Relaxed point defects in SrGe2 (P-3m1)

Each is one defect in a periodic cell, named by the atoms that it adds and removes. Nearby atoms may have rearranged, and its site needn't be the most stable one. Unless it was free, the lattice is the bulk crystal's, which may come from another functional.

One Sr vacancy (Ge36Sr17), relaxed in r2SCAN:
53
Lattice="12.3726 0 0 -6.1863 10.715 0 24.7451 14.2866 10.332" pbc="T T T"
Sr 4.062 0 0
Sr 8.311 0 0
Sr -2.031 3.517 0
Sr 2.031 3.517 0
Sr 6.186 3.572 0.008
Sr -4.155 7.197 0
Sr 4.155 7.197 0
Ge 6.186 5.96 2.103
Ge 10.315 5.955 2.099
Ge 14.43 5.955 2.099
Ge 12.373 9.519 2.099
Ge 4.185 9.56 2.055
Ge 8.187 9.56 2.055
Ge 6.186 13.025 2.055
Ge 2.069 13.092 2.103
Ge 10.304 13.092 2.103
Ge 12.373 4.733 3.061
Ge 8.251 4.764 3.065
Ge 16.494 4.764 3.065
Ge 6.186 8.342 3.08
Ge 10.285 8.349 3.061
Ge 14.46 8.349 3.061
Ge 4.131 11.902 3.08
Ge 8.242 11.902 3.08
Ge 12.373 11.903 3.065
Sr 12.373 7.143 5.166
Sr 16.494 7.143 5.166
Sr 20.624 7.143 5.166
Sr 10.312 10.712 5.166
Sr 14.433 10.712 5.166
Sr 18.559 10.715 5.168
Sr 8.247 14.289 5.166
Sr 12.373 14.287 5.164
Sr 16.498 14.289 5.166
Ge 18.559 13.099 7.267
Ge 22.69 13.1 7.251
Ge 26.8 13.1 7.251
Ge 16.471 16.653 7.271
Ge 20.646 16.653 7.271
Ge 24.745 16.66 7.251
Ge 14.437 20.238 7.267
Ge 22.681 20.238 7.267
Ge 18.559 20.269 7.271
Ge 20.627 11.909 8.229
Ge 28.863 11.909 8.229
Ge 18.559 15.482 8.233
Ge 16.501 19.046 8.233
Ge 20.617 19.046 8.233
Ge 24.745 19.041 8.229
Ge 24.745 11.976 8.277
Ge 22.744 15.442 8.277
Ge 26.746 15.442 8.277
Sr 24.745 21.43 10.324

One Ge vacancy (Ge35Sr18), relaxed in r2SCAN:
53
Lattice="12.3726 0 0 -6.1863 10.715 0 24.7451 14.2866 10.332" pbc="T T T"
Sr 6.186 3.555 0.03
Sr 4.11 7.152 0.03
Sr 8.263 7.152 0.03
Sr 0 7.114 0.05
Sr -2.088 10.73 0.05
Sr 2.088 10.73 0.05
Sr 2.029 3.553 0.166
Sr 10.343 3.553 0.166
Sr 6.186 10.753 0.166
Ge 6.186 5.953 2.093
Ge 12.373 9.524 2.15
Ge 10.33 5.983 2.161
Ge 14.415 5.983 2.161
Ge 4.088 9.526 2.161
Ge 8.284 9.526 2.161
Ge 2.045 13.064 2.161
Ge 10.327 13.064 2.161
Ge 12.373 4.573 2.765
Ge 4.288 12 2.765
Ge 8.085 12 2.765
Ge 8.235 4.77 3.068
Ge 16.51 4.77 3.068
Ge 6.186 8.318 3.068
Ge 10.292 8.323 3.106
Ge 14.453 8.323 3.106
Ge 12.373 11.927 3.106
Sr 12.373 7.058 5.063
Sr 18.559 10.742 5.053
Sr 10.236 10.758 5.063
Sr 14.509 10.758 5.063
Sr 8.225 14.273 5.053
Sr 16.52 14.273 5.053
Sr 12.373 14.289 5.201
Sr 10.312 17.857 5.201
Sr 14.433 17.857 5.201
Ge 18.559 13.096 7.236
Ge 18.559 20.239 7.235
Ge 22.671 13.101 7.267
Ge 26.819 13.101 7.267
Ge 16.499 16.655 7.267
Ge 20.619 16.655 7.267
Ge 24.745 16.668 7.299
Ge 14.425 20.248 7.267
Ge 22.693 20.248 7.267
Ge 20.604 11.915 8.244
Ge 28.886 11.915 8.244
Ge 18.559 15.458 8.244
Ge 24.745 11.921 8.252
Ge 22.685 15.478 8.269
Ge 26.806 15.478 8.269
Ge 16.483 19.041 8.252
Ge 20.634 19.041 8.252
Ge 24.745 19.047 8.269
